Relaxed structures from a DFT study of SF6 adsorbed on Ru(0001), with a quarter layer of O in hcp hollows (2×2)

They can include metastable forms and reference structures, such as a clean host or a free molecule. Learned potentials proposed many of the starting structures, and made any amorphous part.

A slab (F6O4Ru64S), relaxed in r2SCAN+rVV10 with the first 32 atoms held:
75
Lattice="10.788 0 0 -5.394 9.3427 0 0 0 28" pbc="T T F"
Ru 0 1.557 5
Ru 2.697 1.557 5
Ru 5.394 1.557 5
Ru 8.091 1.557 5
Ru -1.349 3.893 5
Ru 1.349 3.893 5
Ru 4.045 3.893 5
Ru 6.743 3.893 5
Ru -2.697 6.229 5
Ru 0 6.229 5
Ru 2.697 6.229 5
Ru 5.394 6.229 5
Ru -4.045 8.564 5
Ru -1.349 8.564 5
Ru 1.349 8.564 5
Ru 4.045 8.564 5
Ru 1.349 0.779 7.126
Ru 4.045 0.779 7.126
Ru 6.743 0.779 7.126
Ru 9.44 0.779 7.126
Ru 0 3.114 7.126
Ru 2.697 3.114 7.126
Ru 5.394 3.114 7.126
Ru 8.091 3.114 7.126
Ru -1.349 5.45 7.126
Ru 1.349 5.45 7.126
Ru 4.045 5.45 7.126
Ru 6.743 5.45 7.126
Ru -2.697 7.786 7.126
Ru 0 7.786 7.126
Ru 2.697 7.786 7.126
Ru 5.394 7.786 7.126
Ru 0.007 1.553 9.216
Ru 5.401 1.553 9.215
Ru -2.69 6.225 9.214
Ru 2.704 6.225 9.215
Ru 2.702 1.528 9.275
Ru 8.096 1.527 9.273
Ru -1.32 3.904 9.273
Ru 1.322 3.908 9.271
Ru 4.074 3.904 9.272
Ru 6.717 3.909 9.269
Ru 0.005 6.198 9.273
Ru 5.4 6.199 9.273
Ru -4.017 8.575 9.273
Ru -1.375 8.58 9.27
Ru 1.377 8.575 9.273
Ru 4.019 8.579 9.27
Ru 2.697 3.116 11.275
Ru 8.09 3.115 11.266
Ru -0.001 7.787 11.267
Ru 5.393 7.787 11.266
Ru 1.431 0.726 11.362
Ru 3.971 0.731 11.36
Ru 6.825 0.73 11.365
Ru 9.361 0.734 11.363
Ru -0.005 3.202 11.36
Ru 5.4 3.203 11.357
Ru -1.264 5.402 11.364
Ru 1.27 5.41 11.359
Ru 4.134 5.406 11.359
Ru 6.667 5.407 11.363
Ru -2.697 7.873 11.364
Ru 2.696 7.872 11.365
O 0.006 1.553 12.491
O 5.394 1.558 12.494
O -2.69 6.225 12.494
O 2.704 6.216 12.494
F 3.038 3.311 13.895
F 0.953 3.456 14.694
F 2.033 1.512 14.762
S 2.323 2.964 15.289
F 2.628 4.422 15.786
F 3.706 2.481 15.856
F 1.627 2.626 16.652

A slab (F6O4Ru64S), relaxed in r2SCAN+rVV10 with the first 32 atoms held:
75
Lattice="10.788 0 0 -5.394 9.3427 0 0 0 28" pbc="T T F"
Ru 0 1.557 5
Ru 2.697 1.557 5
Ru 5.394 1.557 5
Ru 8.091 1.557 5
Ru -1.349 3.893 5
Ru 1.349 3.893 5
Ru 4.045 3.893 5
Ru 6.743 3.893 5
Ru -2.697 6.229 5
Ru 0 6.229 5
Ru 2.697 6.229 5
Ru 5.394 6.229 5
Ru -4.045 8.564 5
Ru -1.349 8.564 5
Ru 1.349 8.564 5
Ru 4.045 8.564 5
Ru 1.349 0.779 7.126
Ru 4.045 0.779 7.126
Ru 6.743 0.779 7.126
Ru 9.44 0.779 7.126
Ru 0 3.114 7.126
Ru 2.697 3.114 7.126
Ru 5.394 3.114 7.126
Ru 8.091 3.114 7.126
Ru -1.349 5.45 7.126
Ru 1.349 5.45 7.126
Ru 4.045 5.45 7.126
Ru 6.743 5.45 7.126
Ru -2.697 7.786 7.126
Ru 0 7.786 7.126
Ru 2.697 7.786 7.126
Ru 5.394 7.786 7.126
Ru 0.007 1.553 9.215
Ru 5.401 1.553 9.215
Ru -2.69 6.225 9.214
Ru 2.704 6.225 9.215
Ru 2.703 1.527 9.274
Ru 8.097 1.527 9.273
Ru -1.32 3.904 9.273
Ru 1.322 3.908 9.27
Ru 4.074 3.903 9.273
Ru 6.716 3.908 9.269
Ru 0.005 6.198 9.273
Ru 5.4 6.198 9.272
Ru -4.017 8.575 9.273
Ru -1.375 8.58 9.27
Ru 1.378 8.575 9.273
Ru 4.019 8.579 9.27
Ru 2.695 3.115 11.274
Ru 8.09 3.115 11.266
Ru 0 7.787 11.267
Ru 5.393 7.786 11.267
Ru 1.432 0.725 11.361
Ru 3.972 0.731 11.361
Ru 6.828 0.729 11.365
Ru 9.364 0.735 11.365
Ru -0.006 3.202 11.358
Ru 5.399 3.201 11.358
Ru -1.264 5.401 11.364
Ru 1.27 5.41 11.359
Ru 4.133 5.405 11.359
Ru 6.666 5.406 11.363
Ru -2.697 7.873 11.364
Ru 2.697 7.871 11.365
O 0.012 1.556 12.493
O 5.399 1.555 12.493
O -2.691 6.224 12.494
O 2.704 6.215 12.495
F 2.371 3.138 13.915
F 4.392 3.84 14.576
F 3.716 1.781 15.072
S 3.146 3.224 15.316
F 2.563 4.666 15.528
F 1.888 2.608 16.027
F 3.901 3.309 16.688

A slab (F6O4Ru64S), relaxed in r2SCAN+rVV10 with the first 32 atoms held:
75
Lattice="10.788 0 0 -5.394 9.3427 0 0 0 28" pbc="T T F"
Ru 0 1.557 5
Ru 2.697 1.557 5
Ru 5.394 1.557 5
Ru 8.091 1.557 5
Ru -1.349 3.893 5
Ru 1.349 3.893 5
Ru 4.045 3.893 5
Ru 6.743 3.893 5
Ru -2.697 6.229 5
Ru 0 6.229 5
Ru 2.697 6.229 5
Ru 5.394 6.229 5
Ru -4.045 8.564 5
Ru -1.349 8.564 5
Ru 1.349 8.564 5
Ru 4.045 8.564 5
Ru 1.349 0.779 7.126
Ru 4.045 0.779 7.126
Ru 6.743 0.779 7.126
Ru 9.44 0.779 7.126
Ru 0 3.114 7.126
Ru 2.697 3.114 7.126
Ru 5.394 3.114 7.126
Ru 8.091 3.114 7.126
Ru -1.349 5.45 7.126
Ru 1.349 5.45 7.126
Ru 4.045 5.45 7.126
Ru 6.743 5.45 7.126
Ru -2.697 7.786 7.126
Ru 0 7.786 7.126
Ru 2.697 7.786 7.126
Ru 5.394 7.786 7.126
Ru 0.007 1.553 9.215
Ru 5.401 1.553 9.216
Ru -2.69 6.225 9.214
Ru 2.704 6.225 9.215
Ru 2.703 1.528 9.274
Ru 8.097 1.527 9.273
Ru -1.32 3.904 9.273
Ru 1.322 3.908 9.269
Ru 4.074 3.903 9.275
Ru 6.716 3.908 9.27
Ru 0.005 6.199 9.272
Ru 5.399 6.198 9.273
Ru -4.017 8.575 9.273
Ru -1.375 8.579 9.269
Ru 1.378 8.575 9.273
Ru 4.019 8.58 9.27
Ru 2.695 3.116 11.274
Ru 8.09 3.115 11.267
Ru -0.001 7.787 11.266
Ru 5.393 7.787 11.267
Ru 1.431 0.726 11.359
Ru 3.973 0.731 11.358
Ru 6.829 0.729 11.364
Ru 9.365 0.736 11.365
Ru -0.006 3.203 11.358
Ru 5.399 3.202 11.361
Ru -1.264 5.402 11.364
Ru 1.27 5.411 11.358
Ru 4.133 5.404 11.361
Ru 6.667 5.407 11.364
Ru -2.697 7.874 11.363
Ru 2.697 7.873 11.365
O 0.016 1.558 12.495
O 5.399 1.553 12.492
O -2.69 6.225 12.494
O 2.704 6.218 12.493
F 2.435 3.341 13.903
F 2.971 1.272 14.571
F 4.349 2.966 14.992
S 2.839 2.662 15.298
F 1.321 2.37 15.573
F 2.698 4.061 15.997
F 3.231 2 16.664

A slab (F6O4Ru64S), relaxed in r2SCAN+rVV10 with the first 32 atoms held:
75
Lattice="10.788 0 0 -5.394 9.3427 0 0 0 28" pbc="T T F"
Ru 0 1.557 5
Ru 2.697 1.557 5
Ru 5.394 1.557 5
Ru 8.091 1.557 5
Ru -1.349 3.893 5
Ru 1.349 3.893 5
Ru 4.045 3.893 5
Ru 6.743 3.893 5
Ru -2.697 6.229 5
Ru 0 6.229 5
Ru 2.697 6.229 5
Ru 5.394 6.229 5
Ru -4.045 8.564 5
Ru -1.349 8.564 5
Ru 1.349 8.564 5
Ru 4.045 8.564 5
Ru 1.349 0.779 7.126
Ru 4.045 0.779 7.126
Ru 6.743 0.779 7.126
Ru 9.44 0.779 7.126
Ru 0 3.114 7.126
Ru 2.697 3.114 7.126
Ru 5.394 3.114 7.126
Ru 8.091 3.114 7.126
Ru -1.349 5.45 7.126
Ru 1.349 5.45 7.126
Ru 4.045 5.45 7.126
Ru 6.743 5.45 7.126
Ru -2.697 7.786 7.126
Ru 0 7.786 7.126
Ru 2.697 7.786 7.126
Ru 5.394 7.786 7.126
Ru 2.719 1.547 9.248
Ru 5.394 1.547 9.218
Ru 8.096 1.538 9.241
Ru -1.339 3.908 9.25
Ru -2.688 6.234 9.223
Ru 2.686 6.236 9.225
Ru 4.032 8.568 9.246
Ru 0 1.548 9.27
Ru 1.342 3.908 9.251
Ru 4.059 3.883 9.276
Ru 6.731 3.908 9.28
Ru 0.002 6.2 9.257
Ru 5.406 6.215 9.286
Ru -4.027 8.558 9.264
Ru -1.372 8.576 9.257
Ru 1.382 8.562 9.279
Ru 3.981 0.719 11.338
Ru 6.759 0.741 11.324
Ru 1.413 0.771 11.312
Ru 2.683 3.102 11.265
Ru 8.128 3.069 11.27
Ru 0.014 3.159 11.299
Ru -1.275 5.425 11.341
Ru 1.29 5.433 11.333
Ru 0.015 7.778 11.265
Ru 5.427 7.786 11.331
Ru -2.697 7.86 11.345
Ru 9.399 0.843 11.365
Ru 5.399 3.209 11.363
Ru 4.119 5.375 11.367
Ru 6.661 5.418 11.369
Ru 2.653 7.809 11.399
O 5.373 1.561 12.48
O 2.703 6.118 12.533
O -2.689 6.23 12.489
O 4.13 8.581 12.551
F 8.501 1.975 13.042
F 1.474 0.67 13.356
F 0.13 3.344 13.368
S -0.03 1.657 14.572
F 1.247 2.254 15.215
F -0.025 0.401 15.537
F -0.999 2.478 15.494

A slab (F6O4Ru64S), relaxed in rev-vdW-DF2 with the first 32 atoms held:
75
Lattice="10.8452 0 0 -5.4226 9.3922 0 0 0 28.1484" pbc="T T F"
Ru 0 1.565 5.027
Ru 2.711 1.565 5.027
Ru 5.423 1.565 5.027
Ru 8.134 1.565 5.027
Ru -1.356 3.914 5.027
Ru 1.356 3.914 5.027
Ru 4.066 3.914 5.027
Ru 6.779 3.914 5.027
Ru -2.711 6.262 5.027
Ru 0 6.262 5.027
Ru 2.711 6.262 5.027
Ru 5.423 6.262 5.027
Ru -4.066 8.609 5.027
Ru -1.356 8.609 5.027
Ru 1.356 8.609 5.027
Ru 4.066 8.609 5.027
Ru 1.356 0.783 7.164
Ru 4.066 0.783 7.164
Ru 6.779 0.783 7.164
Ru 9.49 0.783 7.164
Ru 0 3.131 7.164
Ru 2.711 3.131 7.164
Ru 5.423 3.131 7.164
Ru 8.134 3.131 7.164
Ru -1.356 5.479 7.164
Ru 1.356 5.479 7.164
Ru 4.066 5.479 7.164
Ru 6.779 5.479 7.164
Ru -2.711 7.827 7.164
Ru 0 7.827 7.164
Ru 2.711 7.827 7.164
Ru 5.423 7.827 7.164
Ru 2.716 1.538 9.321
Ru 8.139 1.538 9.32
Ru 0.007 1.562 9.266
Ru 5.429 1.562 9.266
Ru -1.33 3.924 9.319
Ru 1.331 3.928 9.316
Ru 4.093 3.924 9.32
Ru 6.754 3.928 9.316
Ru 0.004 6.234 9.319
Ru 5.427 6.234 9.319
Ru -2.705 6.258 9.266
Ru 2.718 6.258 9.266
Ru -4.041 8.62 9.32
Ru -1.38 8.624 9.316
Ru 1.382 8.62 9.319
Ru 4.043 8.624 9.316
Ru 2.709 3.132 11.332
Ru 8.132 3.131 11.328
Ru -0.001 7.828 11.328
Ru 5.421 7.828 11.329
Ru 1.438 0.732 11.421
Ru 3.994 0.738 11.42
Ru 6.862 0.734 11.423
Ru 9.416 0.741 11.424
Ru -0.005 3.217 11.419
Ru 5.425 3.217 11.42
Ru -1.273 5.431 11.423
Ru 1.279 5.44 11.419
Ru 4.152 5.433 11.421
Ru 6.704 5.437 11.423
Ru -2.712 7.913 11.423
Ru 2.711 7.912 11.423
O 0.011 1.564 12.559
O 5.429 1.562 12.557
O -2.705 6.258 12.56
O 2.718 6.253 12.559
F 2.334 3.363 14.139
F 3.3 1.491 14.965
F 4.438 3.436 14.967
S 3.032 2.953 15.539
F 1.617 2.476 16.09
F 2.754 4.419 16.092
F 3.717 2.551 16.914

A slab (F6O4Ru64S), relaxed in vdW-DF2 with the first 32 atoms held:
75
Lattice="11.1785 0 0 -5.5893 9.6809 0 0 0 29.0136" pbc="T T F"
Ru 0 1.613 5.181
Ru 2.795 1.613 5.181
Ru 5.589 1.613 5.181
Ru 8.384 1.613 5.181
Ru -1.398 4.034 5.181
Ru 1.398 4.034 5.181
Ru 4.191 4.034 5.181
Ru 6.987 4.034 5.181
Ru -2.795 6.455 5.181
Ru 0 6.455 5.181
Ru 2.795 6.455 5.181
Ru 5.589 6.455 5.181
Ru -4.191 8.874 5.181
Ru -1.398 8.874 5.181
Ru 1.398 8.874 5.181
Ru 4.191 8.874 5.181
Ru 1.398 0.807 7.384
Ru 4.191 0.807 7.384
Ru 6.987 0.807 7.384
Ru 9.782 0.807 7.384
Ru 0 3.227 7.384
Ru 2.795 3.227 7.384
Ru 5.589 3.227 7.384
Ru 8.384 3.227 7.384
Ru -1.398 5.647 7.384
Ru 1.398 5.647 7.384
Ru 4.191 5.647 7.384
Ru 6.987 5.647 7.384
Ru -2.795 8.068 7.384
Ru 0 8.068 7.384
Ru 2.795 8.068 7.384
Ru 5.589 8.068 7.384
Ru 2.805 6.448 9.546
Ru 0.008 1.607 9.572
Ru 2.8 1.599 9.593
Ru 5.59 1.619 9.597
Ru 8.391 1.582 9.6
Ru -1.37 4.046 9.605
Ru 1.378 4.048 9.606
Ru 4.217 4.033 9.617
Ru 6.959 4.042 9.604
Ru 0.006 6.418 9.605
Ru 5.591 6.423 9.589
Ru -2.8 6.455 9.586
Ru -4.172 8.882 9.589
Ru -1.417 8.881 9.581
Ru 1.432 8.879 9.596
Ru 4.162 8.89 9.597
Ru 4.112 0.737 11.729
Ru 1.461 0.755 11.742
Ru 2.776 3.242 11.698
Ru 8.389 3.224 11.669
Ru 4.278 5.63 11.742
Ru 6.91 5.622 11.742
Ru 0.018 8.059 11.659
Ru 5.569 8.067 11.658
Ru 7.097 0.732 11.759
Ru 9.686 0.752 11.768
Ru -0.021 3.342 11.763
Ru 5.603 3.346 11.831
Ru -1.3 5.588 11.77
Ru 1.293 5.607 11.764
Ru -2.798 8.142 11.751
Ru 2.795 8.175 11.771
O 5.619 1.532 12.86
O -0.027 1.632 12.876
O -2.782 6.422 12.89
O 2.789 6.453 12.887
F 2.907 0.045 13.509
F 2.633 3.262 13.79
F 5.584 4.042 13.937
S 4.306 2.847 15.202
F 3.903 4.258 15.819
F 3.279 2.026 16.174
F 5.574 2.629 16.201

A slab (F6O4Ru64S), relaxed in rev-vdW-DF2 with the first 32 atoms held:
75
Lattice="10.8452 0 0 -5.4226 9.3922 0 0 0 28.1484" pbc="T T F"
Ru 0 1.565 5.027
Ru 2.711 1.565 5.027
Ru 5.423 1.565 5.027
Ru 8.134 1.565 5.027
Ru -1.356 3.914 5.027
Ru 1.356 3.914 5.027
Ru 4.066 3.914 5.027
Ru 6.779 3.914 5.027
Ru -2.711 6.262 5.027
Ru 0 6.262 5.027
Ru 2.711 6.262 5.027
Ru 5.423 6.262 5.027
Ru -4.066 8.609 5.027
Ru -1.356 8.609 5.027
Ru 1.356 8.609 5.027
Ru 4.066 8.609 5.027
Ru 1.356 0.783 7.164
Ru 4.066 0.783 7.164
Ru 6.779 0.783 7.164
Ru 9.49 0.783 7.164
Ru 0 3.131 7.164
Ru 2.711 3.131 7.164
Ru 5.423 3.131 7.164
Ru 8.134 3.131 7.164
Ru -1.356 5.479 7.164
Ru 1.356 5.479 7.164
Ru 4.066 5.479 7.164
Ru 6.779 5.479 7.164
Ru -2.711 7.827 7.164
Ru 0 7.827 7.164
Ru 2.711 7.827 7.164
Ru 5.423 7.827 7.164
Ru 8.137 1.548 9.29
Ru 0 1.557 9.321
Ru 2.731 1.555 9.298
Ru 5.423 1.556 9.265
Ru -1.347 3.927 9.3
Ru 1.35 3.927 9.3
Ru 4.08 3.904 9.324
Ru 6.77 3.927 9.329
Ru 0 6.235 9.304
Ru 5.434 6.249 9.333
Ru -2.703 6.266 9.27
Ru 2.703 6.269 9.275
Ru -4.05 8.604 9.313
Ru -1.378 8.62 9.305
Ru 1.387 8.607 9.323
Ru 4.055 8.613 9.294
Ru 2.699 3.119 11.326
Ru 8.174 3.084 11.336
Ru 0.017 7.819 11.326
Ru 4.005 0.725 11.399
Ru 6.789 0.743 11.379
Ru 1.418 0.777 11.378
Ru 9.447 0.842 11.423
Ru 0.019 3.178 11.36
Ru 5.428 3.222 11.423
Ru 4.14 5.404 11.426
Ru 6.7 5.449 11.428
Ru -1.283 5.457 11.399
Ru 1.298 5.464 11.392
Ru 5.457 7.826 11.391
Ru -2.711 7.898 11.405
Ru 2.668 7.854 11.46
O 5.403 1.569 12.55
O 2.717 6.152 12.597
O -2.703 6.262 12.557
O 4.154 8.624 12.618
F 8.586 2.019 13.125
F 1.45 0.688 13.433
F 0.189 3.387 13.439
S -0.013 1.721 14.689
F 1.3 2.284 15.343
F -0.965 2.591 15.625
F -0.055 0.447 15.67

A slab (F6O4Ru64S), relaxed in vdW-DF2 with the first 32 atoms held:
75
Lattice="11.1785 0 0 -5.5893 9.6809 0 0 0 29.0136" pbc="T T F"
Ru 0 1.613 5.181
Ru 2.795 1.613 5.181
Ru 5.589 1.613 5.181
Ru 8.384 1.613 5.181
Ru -1.398 4.034 5.181
Ru 1.398 4.034 5.181
Ru 4.191 4.034 5.181
Ru 6.987 4.034 5.181
Ru -2.795 6.455 5.181
Ru 0 6.455 5.181
Ru 2.795 6.455 5.181
Ru 5.589 6.455 5.181
Ru -4.191 8.874 5.181
Ru -1.398 8.874 5.181
Ru 1.398 8.874 5.181
Ru 4.191 8.874 5.181
Ru 1.398 0.807 7.384
Ru 4.191 0.807 7.384
Ru 6.987 0.807 7.384
Ru 9.782 0.807 7.384
Ru 0 3.227 7.384
Ru 2.795 3.227 7.384
Ru 5.589 3.227 7.384
Ru 8.384 3.227 7.384
Ru -1.398 5.647 7.384
Ru 1.398 5.647 7.384
Ru 4.191 5.647 7.384
Ru 6.987 5.647 7.384
Ru -2.795 8.068 7.384
Ru 0 8.068 7.384
Ru 2.795 8.068 7.384
Ru 5.589 8.068 7.384
Ru 5.591 1.603 9.541
Ru -2.787 6.459 9.546
Ru 0.003 1.605 9.61
Ru 2.817 1.599 9.584
Ru 8.386 1.593 9.577
Ru -1.388 4.049 9.587
Ru 1.389 4.05 9.581
Ru 4.21 4.024 9.614
Ru 6.978 4.049 9.623
Ru -0.002 6.421 9.591
Ru 5.599 6.439 9.629
Ru 2.785 6.463 9.552
Ru -4.173 8.87 9.604
Ru -1.425 8.887 9.594
Ru 1.435 8.872 9.61
Ru 4.179 8.879 9.58
Ru 1.468 0.801 11.734
Ru 7.003 0.755 11.728
Ru 2.78 3.212 11.664
Ru 8.428 3.175 11.682
Ru 0.024 3.284 11.701
Ru 1.327 5.626 11.741
Ru 0.02 8.059 11.665
Ru 4.113 0.736 11.755
Ru 9.736 0.881 11.764
Ru 5.599 3.333 11.78
Ru -1.307 5.616 11.753
Ru 4.277 5.557 11.785
Ru 6.894 5.609 11.786
Ru 2.73 8.1 11.816
Ru 5.641 8.055 11.75
Ru -2.797 8.158 11.762
O 5.566 1.614 12.887
O 2.798 6.33 12.941
O -2.781 6.455 12.894
O 4.285 8.889 12.946
F 8.901 2.09 13.536
F 1.401 0.732 13.828
F 0.238 3.524 13.839
S -0.084 1.878 15.158
F 1.27 2.362 15.852
F -1.022 2.834 16.062
F -0.25 0.592 16.163

A slab (O4Ru64), relaxed in r2SCAN+rVV10 with the first 32 atoms held:
68
Lattice="10.788 0 0 -5.394 9.3427 0 0 0 24" pbc="T T F"
Ru 0 1.557 5
Ru 2.697 1.557 5
Ru 5.394 1.557 5
Ru 8.091 1.557 5
Ru -1.349 3.893 5
Ru 1.349 3.893 5
Ru 4.045 3.893 5
Ru 6.743 3.893 5
Ru -2.697 6.229 5
Ru 0 6.229 5
Ru 2.697 6.229 5
Ru 5.394 6.229 5
Ru -4.045 8.564 5
Ru -1.349 8.564 5
Ru 1.349 8.564 5
Ru 4.045 8.564 5
Ru 1.349 0.779 7.126
Ru 4.045 0.779 7.126
Ru 6.743 0.779 7.126
Ru 9.44 0.779 7.126
Ru 0 3.114 7.126
Ru 2.697 3.114 7.126
Ru 5.394 3.114 7.126
Ru 8.091 3.114 7.126
Ru -1.349 5.45 7.126
Ru 1.349 5.45 7.126
Ru 4.045 5.45 7.126
Ru 6.743 5.45 7.126
Ru -2.697 7.786 7.126
Ru 0 7.786 7.126
Ru 2.697 7.786 7.126
Ru 5.394 7.786 7.126
Ru 5.4 1.552 9.209
Ru -1.334 3.905 9.246
Ru -2.69 6.229 9.211
Ru 2.691 6.235 9.225
Ru 4.03 8.567 9.217
Ru 2.718 1.543 9.252
Ru 8.102 1.532 9.267
Ru -0.006 1.554 9.26
Ru 1.336 3.907 9.252
Ru 4.064 3.888 9.272
Ru 6.725 3.902 9.273
Ru 0.002 6.2 9.273
Ru 5.403 6.216 9.289
Ru -4.026 8.558 9.26
Ru -1.371 8.576 9.27
Ru 1.382 8.565 9.285
Ru 1.417 0.789 11.29
Ru 6.778 0.755 11.34
Ru -0.015 3.128 11.3
Ru 2.655 3.09 11.27
Ru 8.142 3.081 11.274
Ru 0.016 7.783 11.272
Ru 5.432 7.803 11.34
Ru 3.969 0.726 11.362
Ru 9.431 0.863 11.365
Ru 5.401 3.203 11.369
Ru -1.269 5.401 11.36
Ru 1.275 5.409 11.358
Ru 4.116 5.376 11.367
Ru 6.663 5.415 11.365
Ru 2.651 7.819 11.403
Ru -2.71 7.874 11.358
O 5.384 1.558 12.495
O 2.703 6.121 12.527
O -2.691 6.227 12.486
O 4.119 8.624 12.544
